Relaxed point defects in SrIr2BeB (I4mm)

Each is one defect in a periodic cell, named by the atoms that it adds and removes. Nearby atoms may have rearranged, and its site needn't be the most stable one. Unless it was free, the lattice is the bulk crystal's, which may come from another functional.

One Sr vacancy (B12Be12Ir24Sr11), relaxed in r2SCAN:
59
Lattice="0 0 10.3641 -2.0372 -10.1858 -5.1821 4.0743 -28.5203 0" pbc="T T T"
B -0.004 -20.372 -3.121
B -0.001 -16.298 -3.113
Ir 2.043 -28.522 -2.699
Ir 2.041 -36.681 -2.573
Ir 2.035 -32.599 -2.613
Ir -0.004 -22.411 -2.607
Ir 0.005 -18.332 -2.613
Ir 0.001 -14.259 -2.624
Be 2.043 -34.641 -1.784
Be 2.056 -30.539 -1.831
Be 2.065 -26.511 -1.824
Sr -0.159 -20.37 0.015
Sr 0.002 -16.296 0.016
Sr -0.004 -12.219 0.011
Sr 0.025 -8.124 0.012
Sr -0.002 -3.915 0.015
B 2.037 -34.635 2.061
B 2.041 -30.553 2.101
B 2.049 -26.495 2.102
B 2.038 -22.408 2.069
B 2.041 -18.334 2.061
B 2.037 -14.26 2.068
Ir 2.039 -36.674 2.483
Ir -0.005 -10.184 2.483
Ir 2.031 -32.601 2.556
Ir 2.049 -28.524 2.609
Ir 2.036 -24.447 2.558
Ir -0.001 -22.41 2.558
Ir 2.032 -20.374 2.569
Ir 0.006 -18.328 2.556
Ir 2.041 -16.295 2.575
Ir 0.002 -14.256 2.575
Ir 0.002 -6.107 2.569
Ir -0.003 -2.025 2.609
Be -0.009 -20.365 3.398
Be 0.002 -16.296 3.407
Be -0.027 -12.196 3.358
Be -0.019 -8.167 3.351
Be -0.006 -4.065 3.398
Be 0 0 3.442
Sr 2.039 -34.791 5.197
Sr 2.012 -30.582 5.194
Sr 2.042 -26.488 5.193
Sr 2.036 -22.41 5.198
Sr 2.196 -18.336 5.197
Sr 2.037 -14.26 5.199
B 0 -4.071 7.243
B 0 0 7.189
B -0.012 -12.211 7.284
B -0.004 -8.153 7.283
Ir 2.031 -20.378 7.738
Ir 2.038 -16.296 7.74
Ir 0.006 -6.105 7.738
Ir -0.002 -2.032 7.665
Ir 2.035 -24.45 7.757
Ir -0.012 -10.182 7.791
Be 2.036 -22.41 8.589
Be 2.046 -18.341 8.58
Be 2.037 -14.26 8.578
